Relaxed structures from a DFT study of Ru at the Σ11 (113)[1-10] symmetric tilt grain boundary in fcc Ir

They can include metastable forms and reference structures, such as a clean host or a free molecule. Learned potentials proposed many of the starting structures, and made any amorphous part.

A periodic cell (Ir107Ru), relaxed in r2SCAN:
108
Lattice="11.5349 0 0 0 11.5349 0 0 0 11.5349" pbc="T T T"
Ir 3.847 0 0
Ru 7.689 0 0
Ir 11.532 0 0
Ir 1.922 1.922 0
Ir 5.775 1.914 0
Ir 9.604 1.914 0
Ir 0.003 3.848 0
Ir 3.841 3.849 0
Ir 7.69 3.842 0
Ir 1.922 5.767 0
Ir 5.768 5.767 0
Ir 9.611 5.767 0
Ir 0.003 7.686 0
Ir 3.841 7.686 0
Ir 7.689 7.692 0
Ir 1.922 9.613 0
Ir 5.775 9.621 0
Ir 9.604 9.621 0
Ir 1.922 0 1.922
Ir 5.775 0 1.915
Ir 9.604 0 1.915
Ir 3.846 1.922 1.922
Ir 7.689 1.914 1.914
Ir 11.533 1.921 1.922
Ir 1.922 3.844 1.923
Ir 5.768 3.843 1.922
Ir 9.611 3.843 1.922
Ir 3.845 5.767 1.923
Ir 7.689 5.768 1.922
Ir 11.534 5.767 1.923
Ir 1.922 7.691 1.923
Ir 5.768 7.692 1.922
Ir 9.611 7.692 1.922
Ir 3.847 9.613 1.922
Ir 7.69 9.621 1.914
Ir 11.532 9.613 1.922
Ir 0.003 0 3.849
Ir 3.841 0 3.849
Ir 7.689 0 3.843
Ir 1.922 1.923 3.844
Ir 5.768 1.922 3.843
Ir 9.611 1.922 3.843
Ir -0.001 3.844 3.845
Ir 3.845 3.844 3.844
Ir 7.689 3.849 3.849
Ir 1.922 5.767 3.846
Ir 5.766 5.768 3.844
Ir 9.613 5.767 3.844
Ir -0.001 7.69 3.845
Ir 3.845 7.691 3.844
Ir 7.689 7.686 3.849
Ir 1.922 9.612 3.845
Ir 5.768 9.613 3.843
Ir 9.611 9.613 3.843
Ir 1.922 0 5.768
Ir 5.768 0 5.768
Ir 9.611 0 5.768
Ir 3.845 1.923 5.768
Ir 7.69 1.922 5.768
Ir 11.534 1.923 5.768
Ir 1.922 3.845 5.768
Ir 5.766 3.844 5.768
Ir 9.613 3.844 5.768
Ir 0 5.767 5.768
Ir 3.844 5.767 5.768
Ir 7.689 5.767 5.768
Ir 1.922 7.69 5.768
Ir 5.766 7.691 5.768
Ir 9.612 7.691 5.768
Ir 3.845 9.612 5.768
Ir 7.689 9.613 5.768
Ir 11.534 9.612 5.768
Ir 0.003 0 7.686
Ir 3.841 0 7.687
Ir 7.689 0 7.692
Ir 1.922 1.923 7.691
Ir 5.768 1.922 7.692
Ir 9.611 1.922 7.692
Ir -0.001 3.844 7.691
Ir 3.845 3.844 7.691
Ir 7.689 3.849 7.687
Ir 1.922 5.767 7.69
Ir 5.766 5.767 7.691
Ir 9.613 5.767 7.691
Ir 3.845 7.69 7.691
Ir 7.689 7.686 7.686
Ir 11.534 7.691 7.691
Ir 1.922 9.612 7.691
Ir 5.768 9.613 7.692
Ir 9.611 9.613 7.692
Ir 1.922 0 9.613
Ir 5.775 0 9.621
Ir 9.604 0 9.621
Ir 3.846 1.921 9.613
Ir 7.689 1.914 9.621
Ir 11.532 1.922 9.613
Ir 1.922 3.844 9.612
Ir 5.768 3.843 9.613
Ir 9.611 3.843 9.614
Ir 3.845 5.767 9.612
Ir 7.689 5.767 9.613
Ir 11.534 5.767 9.612
Ir 1.922 7.691 9.612
Ir 5.768 7.692 9.613
Ir 9.611 7.692 9.614
Ir 3.846 9.613 9.613
Ir 7.69 9.621 9.621
Ir 11.532 9.613 9.613

A periodic cell (Ir108Ru), relaxed in r2SCAN:
109
Lattice="11.5349 0 0 0 11.5349 0 0 0 11.5349" pbc="T T T"
Ir 7.601 9.624 1.626
Ir 0.07 9.613 1.652
Ir 1.914 0.014 1.909
Ir 5.76 0.01 1.91
Ir 3.835 1.941 1.903
Ir 0 1.965 1.892
Ir 7.673 1.958 1.896
Ir 5.751 3.85 1.906
Ir 1.92 3.853 1.908
Ir 9.602 3.852 1.905
Ir 7.67 5.742 1.891
Ir 11.534 5.744 1.897
Ir 3.833 5.762 1.903
Ir 1.917 7.688 1.908
Ir 5.76 7.693 1.913
Ir 9.598 7.716 1.936
Ir 3.833 9.619 1.926
Ir 9.602 11.521 1.94
Ir 3.834 0.001 3.84
Ir 0.075 0.293 3.836
Ir 7.607 0.277 3.845
Ir 1.991 1.968 3.84
Ir 5.684 1.964 3.838
Ir 9.602 1.97 3.84
Ir 0.003 3.851 3.84
Ir 3.838 3.852 3.84
Ir 7.665 3.852 3.84
Ir 1.983 5.74 3.841
Ir 5.676 5.736 3.839
Ir 9.607 5.732 3.839
Ir 0.07 7.434 3.835
Ir 7.601 7.4 3.843
Ir 3.833 7.703 3.84
Ir 1.91 9.618 3.838
Ir 5.723 9.621 3.841
Ru 8.46 9.593 3.821
Ir 10.624 9.642 3.855
Ir 9.599 7.717 5.74
Ir 9.604 11.521 5.742
Ir 1.913 0.013 5.769
Ir 5.756 0.013 5.769
Ir 3.837 1.941 5.777
Ir 0.002 1.962 5.786
Ir 7.673 1.959 5.784
Ir 1.921 3.854 5.772
Ir 5.752 3.851 5.772
Ir 9.604 3.852 5.775
Ir 7.672 5.739 5.789
Ir 11.534 5.745 5.781
Ir 3.834 5.762 5.776
Ir 1.913 7.691 5.771
Ir 5.759 7.692 5.767
Ir 3.834 9.619 5.754
Ir 0.075 9.615 6.043
Ir 7.607 9.627 6.035
Ir 0.002 0.029 7.719
Ir 3.835 0.021 7.698
Ir 7.675 0.032 7.715
Ir 1.913 1.939 7.693
Ir 5.76 1.94 7.694
Ir 9.605 1.94 7.695
Ir 3.835 3.852 7.696
Ir 7.684 3.85 7.685
Ir 11.522 3.852 7.682
Ir 1.912 5.765 7.694
Ir 5.76 5.765 7.693
Ir 9.604 5.763 7.696
Ir 3.834 7.682 7.697
Ir 7.674 7.676 7.713
Ir 11.533 7.673 7.719
Ir 1.989 9.62 7.724
Ir 5.682 9.618 7.719
Ir 9.604 9.618 7.725
Ir 1.922 0.015 9.609
Ir 5.752 0.019 9.606
Ir 9.604 0.018 9.607
Ir 3.835 1.94 9.607
Ir 7.686 1.928 9.607
Ir 11.523 1.927 9.608
Ir 1.899 3.852 9.607
Ir 5.772 3.852 9.607
Ir 9.605 3.852 9.607
Ir 3.837 5.764 9.607
Ir 7.684 5.775 9.606
Ir 11.522 5.777 9.607
Ir 1.92 7.686 9.609
Ir 5.75 7.687 9.605
Ir 9.602 7.686 9.607
Ir 0.004 9.62 9.607
Ir 3.838 9.619 9.607
Ir 7.664 9.618 9.607
Ir 3.835 0.021 11.517
Ir 7.675 0.034 11.496
Ir 11.533 0.026 11.5
Ir 1.91 1.938 11.521
Ir 5.759 1.938 11.521
Ir 9.605 1.94 11.519
Ir 3.837 3.852 11.518
Ir 7.685 3.851 11.531
Ir 11.523 3.853 11.531
Ir 1.911 5.764 11.52
Ir 5.758 5.765 11.521
Ir 9.604 5.763 11.518
Ir 3.834 7.682 11.516
Ir 7.67 7.672 11.496
Ir 11.532 7.674 11.498
Ir 1.985 9.62 11.495
Ir 5.677 9.618 11.49
Ir 9.606 9.621 11.488

A periodic cell (Ir153Ru), relaxed in r2SCAN with the first 21 atoms held:
154
Lattice="9.5158 -4.5086 0 0 9.0173 0 0 0 25.7641" pbc="T T T"
Ir 7.477 -2.276 0
Ir 0.68 2.233 0
Ir 3.399 2.233 0
Ir 6.117 2.233 0
Ir 8.836 2.233 0
Ir 2.039 6.741 0
Ir 4.758 6.741 0
Ir 2.039 0.203 1.291
Ir 4.758 0.203 1.291
Ir 7.477 0.203 1.291
Ir 0.68 4.712 1.291
Ir 3.399 4.712 1.291
Ir 6.117 4.712 1.291
Ir 8.836 4.712 1.291
Ir 2.039 0.203 24.473
Ir 4.758 0.203 24.473
Ir 7.477 0.203 24.473
Ir 0.68 4.712 24.473
Ir 3.399 4.712 24.473
Ir 6.117 4.712 24.473
Ir 8.836 4.712 24.473
Ir 6.12 -1.839 2.343
Ir 8.839 -1.839 2.342
Ir 2.042 2.67 2.343
Ir 4.76 2.67 2.342
Ir 7.479 2.67 2.342
Ir 0.682 7.178 2.343
Ir 3.401 7.178 2.342
Ir 0.679 0.62 3.557
Ir 3.397 0.621 3.559
Ir 6.116 0.62 3.558
Ir 8.835 0.621 3.558
Ir 2.038 5.129 3.558
Ir 4.757 5.129 3.558
Ir 7.475 5.129 3.558
Ir 4.757 -1.436 4.696
Ir 7.476 -1.437 4.696
Ir 0.677 3.072 4.691
Ir 3.398 3.074 4.698
Ir 6.118 3.072 4.691
Ir 8.835 3.072 4.696
Ir 2.039 7.581 4.696
Ir 8.837 -3.481 5.866
Ir 2.042 1.029 5.867
Ir 4.758 1.029 5.867
Ir 7.479 1.027 5.866
Ir 0.683 5.535 5.867
Ir 3.4 5.534 5.867
Ir 6.117 5.535 5.867
Ir 3.397 -1.029 7.016
Ir 6.117 -1.019 7.015
Ir 8.836 -1.023 7.017
Ir 2.043 3.488 7.026
Ir 4.751 3.488 7.026
Ir 7.474 3.486 7.017
Ir 0.677 7.998 7.015
Ir 7.477 -3.07 8.187
Ir 0.683 1.442 8.187
Ir 6.117 1.442 8.187
Ir 8.839 1.439 8.187
Ir 3.4 1.452 8.193
Ir 2.047 5.939 8.193
Ir 4.753 5.939 8.193
Ir 2.043 -0.617 9.324
Ir 4.756 -0.616 9.324
Ir 7.472 -0.617 9.324
Ir 0.694 3.892 9.324
Ru 3.4 3.892 9.33
Ir 6.106 3.892 9.323
Ir 8.843 3.892 9.324
Ir 6.114 -2.667 10.536
Ir 8.836 -2.666 10.537
Ir 7.473 1.842 10.537
Ir 2.043 1.852 10.534
Ir 4.751 1.852 10.534
Ir 0.68 6.35 10.536
Ir 3.397 6.343 10.533
Ir 0.679 -0.203 11.591
Ir 3.398 -0.192 11.591
Ir 6.117 -0.203 11.591
Ir 8.836 -0.2 11.587
Ir 2.04 4.31 11.583
Ir 4.757 4.31 11.582
Ir 7.476 4.309 11.587
Ir 4.76 -2.231 12.876
Ir 7.479 -2.229 12.878
Ir 0.683 2.28 12.877
Ir 3.402 2.281 12.876
Ir 6.12 2.28 12.877
Ir 8.839 2.279 12.878
Ir 2.043 6.787 12.877
Ir 0.683 -0.201 14.17
Ir 3.401 -0.203 14.171
Ir 6.12 -0.201 14.17
Ir 8.839 -0.201 14.169
Ir 2.044 4.306 14.169
Ir 4.759 4.306 14.169
Ir 7.479 4.308 14.169
Ir 6.118 -2.669 15.221
Ir 8.837 -2.668 15.221
Ir 2.04 1.84 15.22
Ir 4.759 1.84 15.22
Ir 7.478 1.84 15.221
Ir 0.681 6.349 15.221
Ir 3.4 6.349 15.221
Ir 2.041 -0.618 16.437
Ir 4.76 -0.618 16.437
Ir 7.479 -0.618 16.436
Ir 0.682 3.891 16.436
Ir 3.401 3.89 16.439
Ir 6.119 3.891 16.436
Ir 8.838 3.891 16.436
Ir 7.477 -3.069 17.574
Ir 0.68 1.439 17.574
Ir 3.399 1.439 17.574
Ir 6.118 1.439 17.574
Ir 8.837 1.439 17.574
Ir 2.039 5.948 17.574
Ir 4.758 5.948 17.574
Ir 3.4 -1.024 18.746
Ir 6.119 -1.024 18.746
Ir 8.837 -1.024 18.745
Ir 2.04 3.484 18.745
Ir 4.759 3.485 18.745
Ir 7.478 3.484 18.745
Ir 0.681 7.993 18.745
Ir 8.838 -3.483 19.897
Ir 2.041 1.026 19.897
Ir 4.76 1.026 19.897
Ir 7.479 1.026 19.897
Ir 0.682 5.535 19.897
Ir 3.4 5.534 19.897
Ir 6.119 5.535 19.896
Ir 4.761 -1.438 21.067
Ir 7.48 -1.438 21.068
Ir 0.682 3.071 21.068
Ir 3.401 3.071 21.068
Ir 6.12 3.071 21.068
Ir 8.839 3.071 21.068
Ir 2.042 7.58 21.067
Ir 0.681 0.619 22.206
Ir 3.4 0.619 22.206
Ir 6.118 0.619 22.206
Ir 8.837 0.619 22.206
Ir 2.04 5.128 22.206
Ir 4.759 5.128 22.206
Ir 7.478 5.128 22.206
Ir 6.119 -1.838 23.421
Ir 8.838 -1.839 23.421
Ir 2.041 2.67 23.421
Ir 4.76 2.67 23.421
Ir 7.479 2.67 23.421
Ir 0.682 7.179 23.421
Ir 3.401 7.179 23.421

A periodic cell (Ir153Ru), relaxed in r2SCAN with the first 21 atoms held:
154
Lattice="9.5158 -4.5086 0 0 9.0173 0 0 0 25.7641" pbc="T T T"
Ir 7.477 -2.276 0
Ir 0.68 2.233 0
Ir 3.399 2.233 0
Ir 6.117 2.233 0
Ir 8.836 2.233 0
Ir 2.039 6.741 0
Ir 4.758 6.741 0
Ir 2.039 0.203 1.291
Ir 4.758 0.203 1.291
Ir 7.477 0.203 1.291
Ir 0.68 4.712 1.291
Ir 3.399 4.712 1.291
Ir 6.117 4.712 1.291
Ir 8.836 4.712 1.291
Ir 2.039 0.203 24.473
Ir 4.758 0.203 24.473
Ir 7.477 0.203 24.473
Ir 0.68 4.712 24.473
Ir 3.399 4.712 24.473
Ir 6.117 4.712 24.473
Ir 8.836 4.712 24.473
Ir 6.12 -1.839 2.342
Ir 8.839 -1.839 2.343
Ir 2.042 2.67 2.343
Ir 4.76 2.67 2.343
Ir 7.48 2.67 2.342
Ir 0.682 7.179 2.343
Ir 3.401 7.179 2.343
Ir 0.679 0.621 3.558
Ir 3.397 0.621 3.558
Ir 6.116 0.621 3.557
Ir 8.835 0.62 3.557
Ir 2.038 5.129 3.557
Ir 4.757 5.129 3.558
Ir 7.475 5.129 3.557
Ir 4.756 -1.436 4.695
Ir 7.475 -1.436 4.695
Ir 0.679 3.073 4.696
Ir 3.398 3.073 4.696
Ir 6.117 3.072 4.696
Ir 8.836 3.073 4.695
Ir 2.038 7.582 4.697
Ir 8.836 -3.482 5.862
Ir 2.041 1.028 5.869
Ir 4.761 1.026 5.862
Ir 7.478 1.026 5.866
Ir 0.681 5.536 5.866
Ir 3.4 5.535 5.866
Ir 6.119 5.535 5.867
Ir 3.396 -1.021 7.018
Ir 6.116 -1.023 7.019
Ir 8.836 -1.024 7.019
Ir 2.038 3.485 7.019
Ir 4.756 3.485 7.018
Ir 7.476 3.486 7.019
Ir 0.679 7.996 7.018
Ir 7.48 -3.068 8.189
Ir 0.687 1.442 8.197
Ir 3.394 1.442 8.197
Ir 6.117 1.44 8.189
Ir 8.837 1.443 8.187
Ir 2.041 5.945 8.187
Ir 4.76 5.952 8.186
Ir 2.041 -0.609 9.328
Ir 4.757 -0.615 9.327
Ir 7.479 -0.617 9.326
Ir 0.686 3.885 9.327
Ir 3.396 3.885 9.327
Ir 6.118 3.892 9.326
Ir 8.841 3.893 9.327
Ir 6.11 -2.665 10.539
Ir 8.845 -2.665 10.538
Ru 2.037 1.841 10.543
Ir 4.745 1.844 10.538
Ir 7.481 1.844 10.539
Ir 0.682 6.352 10.541
Ir 3.392 6.352 10.541
Ir 0.687 -0.186 11.586
Ir 3.391 -0.186 11.586
Ir 6.116 -0.198 11.59
Ir 8.838 -0.199 11.589
Ir 2.039 4.295 11.584
Ir 4.756 4.309 11.589
Ir 7.478 4.311 11.59
Ir 4.764 -2.236 12.88
Ir 7.481 -2.229 12.878
Ir 0.69 2.278 12.868
Ir 3.395 2.278 12.868
Ir 6.119 2.279 12.878
Ir 8.836 2.273 12.88
Ir 2.042 6.793 12.881
Ir 0.682 -0.204 14.168
Ir 3.402 -0.204 14.168
Ir 6.12 -0.203 14.17
Ir 8.84 -0.205 14.17
Ir 2.042 4.306 14.168
Ir 4.76 4.303 14.17
Ir 7.48 4.306 14.17
Ir 6.118 -2.669 15.222
Ir 8.836 -2.67 15.223
Ir 2.04 1.84 15.22
Ir 4.76 1.838 15.222
Ir 7.477 1.84 15.222
Ir 0.681 6.348 15.22
Ir 3.399 6.348 15.22
Ir 2.041 -0.618 16.436
Ir 4.759 -0.619 16.436
Ir 7.478 -0.619 16.437
Ir 0.682 3.89 16.436
Ir 3.4 3.89 16.436
Ir 6.12 3.89 16.437
Ir 8.839 3.89 16.436
Ir 7.477 -3.071 17.575
Ir 0.68 1.438 17.574
Ir 3.399 1.438 17.574
Ir 6.118 1.438 17.575
Ir 8.837 1.437 17.575
Ir 2.039 5.947 17.574
Ir 4.758 5.946 17.574
Ir 3.399 -1.025 18.745
Ir 6.118 -1.025 18.746
Ir 8.837 -1.025 18.745
Ir 2.04 3.484 18.745
Ir 4.759 3.483 18.745
Ir 7.478 3.483 18.746
Ir 0.681 7.992 18.745
Ir 8.838 -3.483 19.897
Ir 2.041 1.025 19.897
Ir 4.76 1.025 19.897
Ir 7.478 1.025 19.896
Ir 0.682 5.534 19.897
Ir 3.401 5.534 19.897
Ir 6.12 5.534 19.896
Ir 4.761 -1.438 21.068
Ir 7.48 -1.438 21.068
Ir 0.683 3.07 21.068
Ir 3.401 3.07 21.068
Ir 6.12 3.07 21.068
Ir 8.839 3.07 21.068
Ir 2.042 7.579 21.068
Ir 0.681 0.619 22.206
Ir 3.4 0.619 22.206
Ir 6.118 0.619 22.205
Ir 8.837 0.619 22.206
Ir 2.04 5.128 22.206
Ir 4.759 5.127 22.206
Ir 7.478 5.128 22.206
Ir 6.119 -1.839 23.421
Ir 8.838 -1.839 23.421
Ir 2.041 2.67 23.421
Ir 4.76 2.67 23.421
Ir 7.479 2.67 23.421
Ir 0.682 7.179 23.421
Ir 3.401 7.178 23.421

A periodic cell (Ir153Ru), relaxed in r2SCAN with the first 21 atoms held:
154
Lattice="9.5158 -4.5086 0 0 9.0173 0 0 0 25.7641" pbc="T T T"
Ir 7.477 -2.276 0
Ir 0.68 2.233 0
Ir 3.399 2.233 0
Ir 6.117 2.233 0
Ir 8.836 2.233 0
Ir 2.039 6.741 0
Ir 4.758 6.741 0
Ir 2.039 0.203 1.291
Ir 4.758 0.203 1.291
Ir 7.477 0.203 1.291
Ir 0.68 4.712 1.291
Ir 3.399 4.712 1.291
Ir 6.117 4.712 1.291
Ir 8.836 4.712 1.291
Ir 2.039 0.203 24.473
Ir 4.758 0.203 24.473
Ir 7.477 0.203 24.473
Ir 0.68 4.712 24.473
Ir 3.399 4.712 24.473
Ir 6.117 4.712 24.473
Ir 8.836 4.712 24.473
Ir 6.12 -1.839 2.343
Ir 8.839 -1.839 2.343
Ir 2.042 2.67 2.342
Ir 4.76 2.67 2.343
Ir 7.479 2.67 2.343
Ir 0.682 7.178 2.342
Ir 3.401 7.178 2.343
Ir 0.678 0.621 3.557
Ir 3.397 0.621 3.557
Ir 6.116 0.62 3.557
Ir 8.834 0.621 3.558
Ir 2.038 5.129 3.558
Ir 4.757 5.129 3.558
Ir 7.476 5.129 3.558
Ir 4.757 -1.436 4.696
Ir 7.476 -1.436 4.695
Ir 0.679 3.073 4.695
Ir 3.397 3.072 4.695
Ir 6.116 3.072 4.696
Ir 8.835 3.072 4.695
Ir 2.038 7.581 4.696
Ir 8.837 -3.482 5.865
Ir 2.041 1.027 5.866
Ir 4.759 1.027 5.866
Ir 7.478 1.027 5.865
Ir 0.681 5.535 5.866
Ir 3.4 5.535 5.866
Ir 6.119 5.535 5.866
Ir 3.397 -1.023 7.018
Ir 6.116 -1.023 7.018
Ir 8.834 -1.023 7.018
Ir 2.037 3.485 7.018
Ir 4.757 3.485 7.018
Ir 7.476 3.485 7.018
Ir 0.679 7.994 7.018
Ir 7.478 -3.07 8.189
Ir 0.679 1.439 8.184
Ir 3.4 1.44 8.19
Ir 6.12 1.439 8.184
Ir 8.838 1.439 8.188
Ir 2.041 5.948 8.188
Ir 4.759 5.948 8.188
Ir 2.041 -0.616 9.327
Ir 4.758 -0.616 9.327
Ir 7.478 -0.616 9.326
Ir 0.683 3.891 9.327
Ir 3.4 3.89 9.326
Ir 6.117 3.891 9.327
Ir 8.837 3.893 9.326
Ir 6.118 -2.662 10.538
Ir 8.836 -2.666 10.54
Ir 7.473 1.843 10.541
Ir 3.396 6.346 10.538
Ir 0.675 6.355 10.538
Ir 2.043 1.844 10.551
Ir 4.75 1.844 10.551
Ir 0.682 -0.197 11.592
Ir 3.398 -0.194 11.595
Ir 6.114 -0.197 11.593
Ir 8.837 -0.199 11.592
Ir 2.044 4.301 11.594
Ir 4.752 4.301 11.595
Ir 7.475 4.31 11.592
Ir 4.759 -2.232 12.88
Ir 7.474 -2.23 12.88
Ir 0.691 2.283 12.88
Ru 3.401 2.296 12.88
Ir 6.111 2.282 12.88
Ir 8.845 2.279 12.88
Ir 2.043 6.785 12.88
Ir 0.685 -0.2 14.171
Ir 3.401 -0.198 14.169
Ir 6.118 -0.2 14.171
Ir 8.841 -0.202 14.172
Ir 2.047 4.298 14.169
Ir 4.755 4.298 14.169
Ir 7.478 4.307 14.171
Ir 6.12 -2.665 15.223
Ir 8.838 -2.668 15.222
Ir 2.045 1.841 15.211
Ir 4.753 1.842 15.211
Ir 7.476 1.841 15.221
Ir 3.399 6.344 15.224
Ir 0.678 6.353 15.224
Ir 2.042 -0.617 16.436
Ir 4.759 -0.617 16.436
Ir 7.479 -0.616 16.437
Ir 0.683 3.891 16.436
Ir 3.4 3.889 16.438
Ir 6.118 3.891 16.436
Ir 8.838 3.892 16.437
Ir 7.477 -3.071 17.575
Ir 0.678 1.438 17.579
Ir 3.399 1.44 17.573
Ir 6.119 1.438 17.579
Ir 8.836 1.438 17.574
Ir 2.04 5.947 17.574
Ir 4.758 5.947 17.574
Ir 3.4 -1.024 18.745
Ir 6.118 -1.025 18.746
Ir 8.837 -1.025 18.746
Ir 2.04 3.484 18.746
Ir 4.759 3.484 18.746
Ir 7.478 3.484 18.745
Ir 0.681 7.993 18.746
Ir 8.838 -3.483 19.898
Ir 2.042 1.026 19.897
Ir 4.759 1.026 19.897
Ir 7.479 1.026 19.898
Ir 0.682 5.534 19.897
Ir 3.4 5.534 19.897
Ir 6.119 5.534 19.897
Ir 4.76 -1.438 21.068
Ir 7.479 -1.438 21.068
Ir 0.683 3.071 21.068
Ir 3.401 3.071 21.068
Ir 6.12 3.071 21.068
Ir 8.839 3.071 21.069
Ir 2.042 7.58 21.068
Ir 0.681 0.619 22.206
Ir 3.4 0.619 22.206
Ir 6.118 0.619 22.206
Ir 8.836 0.619 22.205
Ir 2.04 5.127 22.206
Ir 4.759 5.127 22.206
Ir 7.479 5.128 22.205
Ir 6.12 -1.839 23.421
Ir 8.838 -1.838 23.421
Ir 2.041 2.67 23.421
Ir 4.76 2.67 23.421
Ir 7.479 2.67 23.421
Ir 0.682 7.178 23.421
Ir 3.401 7.179 23.421

A periodic cell (Ir153Ru), relaxed in r2SCAN with the first 21 atoms held:
154
Lattice="9.5158 -4.5086 0 0 9.0173 0 0 0 25.7641" pbc="T T T"
Ir 7.477 -2.276 0
Ir 0.68 2.233 0
Ir 3.399 2.233 0
Ir 6.117 2.233 0
Ir 8.836 2.233 0
Ir 2.039 6.741 0
Ir 4.758 6.741 0
Ir 2.039 0.203 1.291
Ir 4.758 0.203 1.291
Ir 7.477 0.203 1.291
Ir 0.68 4.712 1.291
Ir 3.399 4.712 1.291
Ir 6.117 4.712 1.291
Ir 8.836 4.712 1.291
Ir 2.039 0.203 24.473
Ir 4.758 0.203 24.473
Ir 7.477 0.203 24.473
Ir 0.68 4.712 24.473
Ir 3.399 4.712 24.473
Ir 6.117 4.712 24.473
Ir 8.836 4.712 24.473
Ir 6.121 -1.839 2.344
Ir 8.839 -1.839 2.342
Ir 2.042 2.67 2.342
Ir 4.76 2.67 2.343
Ir 7.479 2.67 2.344
Ir 0.682 7.178 2.343
Ir 3.401 7.178 2.343
Ir 0.679 0.621 3.558
Ir 3.397 0.621 3.558
Ir 6.116 0.62 3.558
Ir 8.835 0.62 3.558
Ir 2.038 5.129 3.558
Ir 4.756 5.129 3.558
Ir 7.476 5.129 3.558
Ir 4.757 -1.436 4.695
Ir 7.476 -1.436 4.694
Ir 0.68 3.073 4.697
Ir 3.397 3.073 4.697
Ir 6.116 3.072 4.694
Ir 8.835 3.072 4.695
Ir 2.038 7.581 4.695
Ir 8.838 -3.482 5.867
Ir 2.041 1.027 5.867
Ir 4.759 1.026 5.867
Ir 7.478 1.026 5.866
Ir 0.681 5.535 5.867
Ir 3.4 5.535 5.867
Ir 6.119 5.535 5.866
Ir 3.397 -1.023 7.018
Ir 6.116 -1.024 7.019
Ir 8.832 -1.024 7.015
Ir 2.038 3.488 7.021
Ir 4.759 3.485 7.015
Ir 7.475 3.484 7.018
Ir 0.678 7.994 7.018
Ir 7.477 -3.068 8.188
Ir 0.682 1.442 8.19
Ir 3.399 1.442 8.19
Ir 6.119 1.44 8.188
Ir 8.84 1.438 8.19
Ir 2.041 5.947 8.189
Ir 4.757 5.947 8.19
Ir 2.041 -0.623 9.324
Ir 4.76 -0.613 9.323
Ir 7.481 -0.616 9.326
Ir 0.69 3.892 9.34
Ir 3.391 3.892 9.341
Ir 6.116 3.892 9.326
Ir 8.837 3.896 9.323
Ir 6.114 -2.666 10.539
Ir 8.836 -2.665 10.54
Ir 4.755 1.843 10.54
Ir 7.477 1.843 10.539
Ir 0.684 6.342 10.548
Ir 3.39 6.342 10.548
Ir 2.037 1.855 10.551
Ir 0.682 -0.199 11.59
Ir 3.396 -0.2 11.59
Ir 6.113 -0.2 11.591
Ir 8.843 -0.201 11.591
Ru 2.039 4.311 11.583
Ir 4.751 4.308 11.591
Ir 7.481 4.309 11.591
Ir 4.76 -2.232 12.879
Ir 7.479 -2.229 12.879
Ir 0.681 2.283 12.875
Ir 3.403 2.283 12.875
Ir 6.12 2.279 12.879
Ir 8.84 2.276 12.879
Ir 2.042 6.782 12.875
Ir 0.683 -0.204 14.171
Ir 3.401 -0.204 14.172
Ir 6.119 -0.203 14.17
Ir 8.842 -0.203 14.168
Ir 2.042 4.309 14.152
Ir 4.758 4.306 14.168
Ir 7.481 4.306 14.17
Ir 6.118 -2.669 15.221
Ir 8.838 -2.668 15.222
Ir 2.04 1.843 15.216
Ir 4.758 1.84 15.222
Ir 7.478 1.839 15.221
Ir 0.682 6.347 15.221
Ir 3.398 6.346 15.221
Ir 2.041 -0.618 16.437
Ir 4.759 -0.618 16.437
Ir 7.479 -0.618 16.435
Ir 0.683 3.89 16.436
Ir 3.399 3.89 16.437
Ir 6.119 3.89 16.435
Ir 8.839 3.89 16.437
Ir 7.477 -3.07 17.575
Ir 0.68 1.438 17.573
Ir 3.398 1.438 17.573
Ir 6.118 1.438 17.575
Ir 8.837 1.438 17.574
Ir 2.039 5.946 17.574
Ir 4.758 5.947 17.574
Ir 3.4 -1.025 18.746
Ir 6.118 -1.025 18.745
Ir 8.837 -1.025 18.744
Ir 2.04 3.484 18.745
Ir 4.759 3.484 18.744
Ir 7.478 3.484 18.745
Ir 0.681 7.992 18.746
Ir 8.838 -3.483 19.897
Ir 2.041 1.025 19.897
Ir 4.76 1.025 19.897
Ir 7.479 1.025 19.896
Ir 0.682 5.534 19.897
Ir 3.401 5.534 19.897
Ir 6.119 5.534 19.896
Ir 4.761 -1.438 21.068
Ir 7.48 -1.438 21.067
Ir 0.683 3.071 21.068
Ir 3.401 3.071 21.068
Ir 6.119 3.071 21.067
Ir 8.838 3.071 21.068
Ir 2.042 7.579 21.068
Ir 0.68 0.619 22.206
Ir 3.4 0.619 22.206
Ir 6.118 0.619 22.206
Ir 8.837 0.619 22.206
Ir 2.04 5.128 22.206
Ir 4.759 5.128 22.206
Ir 7.478 5.128 22.206
Ir 6.12 -1.839 23.421
Ir 8.838 -1.839 23.421
Ir 2.041 2.67 23.421
Ir 4.76 2.67 23.421
Ir 7.479 2.67 23.421
Ir 0.682 7.179 23.421
Ir 3.401 7.179 23.421
